Relaxed structures: Sc3InO

In Sc3InO, one O atom in 7 was replaced by N, P or S. All runs used one cell of 35 atoms, in which the atoms and the lattice relaxed.

Sc3InO (R-3m), relaxed in r2SCAN:
{"group": "R-3m", "cell": {"a": 6.269, "c": 7.683}, "sites": [["In", "3a", 0, 0, 0], ["O", "3b", 0, 0, 0.5], ["Sc", "9e", 0, 0.5, 0]]}

Sc3InO (R-3m), relaxed in PBEsol:
{"group": "R-3m", "cell": {"a": 6.211, "c": 7.612}, "sites": [["In", "3a", 0, 0, 0], ["O", "3b", 0, 0, 0.5], ["Sc", "9e", 0, 0.5, 0]]}

N substituting for O in Sc3InO (R-3m), 1 in 7, relaxed in r2SCAN:
{"group": "R-3", "cell": {"a": 16.599, "c": 7.688}, "sites": [["In", "3b", 0, 0, 0.5], ["In", "18f", 0.0477, 0.8092, 0.167], ["N", "3a", 0, 0, 0], ["O", "18f", 0.0476, 0.8098, 0.6672], ["Sc", "9d", 0, 0.5, 0.5], ["Sc", "18f", 0.0236, 0.9056, 0.8348], ["Sc", "18f", 0.0237, 0.4047, 0.8332], ["Sc", "18f", 0.0714, 0.2143, 0.5]]}

N substituting for O in Sc3InO (R-3m), 1 in 7, relaxed in PBEsol:
{"group": "R-3", "cell": {"a": 16.446, "c": 7.618}, "sites": [["In", "3b", 0, 0, 0.5], ["In", "18f", 0.0477, 0.8092, 0.167], ["N", "3a", 0, 0, 0], ["O", "18f", 0.0476, 0.8097, 0.667], ["Sc", "9d", 0, 0.5, 0.5], ["Sc", "18f", 0.0236, 0.9055, 0.8347], ["Sc", "18f", 0.0238, 0.4048, 0.8332], ["Sc", "18f", 0.0714, 0.2143, 0.5]]}

P substituting for O in Sc3InO (R-3m), 1 in 7, relaxed in r2SCAN:
{"group": "R-3", "cell": {"a": 16.816, "c": 7.784}, "sites": [["In", "3b", 0, 0, 0.5], ["In", "18f", 0.0476, 0.8099, 0.166], ["O", "18f", 0.049, 0.8062, 0.6593], ["P", "3a", 0, 0, 0], ["Sc", "9d", 0, 0.5, 0.5], ["Sc", "18f", 0.0238, 0.4037, 0.837], ["Sc", "18f", 0.0256, 0.8981, 0.8211], ["Sc", "18f", 0.072, 0.2164, 0.5003]]}

P substituting for O in Sc3InO (R-3m), 1 in 7, relaxed in PBEsol:
{"group": "R-3", "cell": {"a": 16.66, "c": 7.713}, "sites": [["In", "3b", 0, 0, 0.5], ["In", "18f", 0.0475, 0.8102, 0.1657], ["O", "18f", 0.0491, 0.8062, 0.659], ["P", "3a", 0, 0, 0], ["Sc", "9d", 0, 0.5, 0.5], ["Sc", "18f", 0.0238, 0.4036, 0.8374], ["Sc", "18f", 0.0257, 0.8979, 0.8205], ["Sc", "18f", 0.0721, 0.2165, 0.5003]]}

S substituting for O in Sc3InO (R-3m), 1 in 7, relaxed in r2SCAN:
{"group": "R-3", "cell": {"a": 16.777, "c": 7.77}, "sites": [["In", "3b", 0, 0, 0.5], ["In", "18f", 0.0476, 0.8099, 0.166], ["O", "18f", 0.0489, 0.8065, 0.6598], ["S", "3a", 0, 0, 0], ["Sc", "9d", 0, 0.5, 0.5], ["Sc", "18f", 0.024, 0.404, 0.8367], ["Sc", "18f", 0.0255, 0.8987, 0.8223], ["Sc", "18f", 0.0719, 0.216, 0.5003]]}

S substituting for O in Sc3InO (R-3m), 1 in 7, relaxed in PBEsol:
{"group": "R-3", "cell": {"a": 16.621, "c": 7.698}, "sites": [["In", "3b", 0, 0, 0.5], ["In", "18f", 0.0475, 0.81, 0.1658], ["O", "18f", 0.0489, 0.8066, 0.6597], ["S", "3a", 0, 0, 0], ["Sc", "9d", 0, 0.5, 0.5], ["Sc", "18f", 0.024, 0.4039, 0.8371], ["Sc", "18f", 0.0255, 0.8986, 0.8219], ["Sc", "18f", 0.072, 0.2161, 0.5002]]}
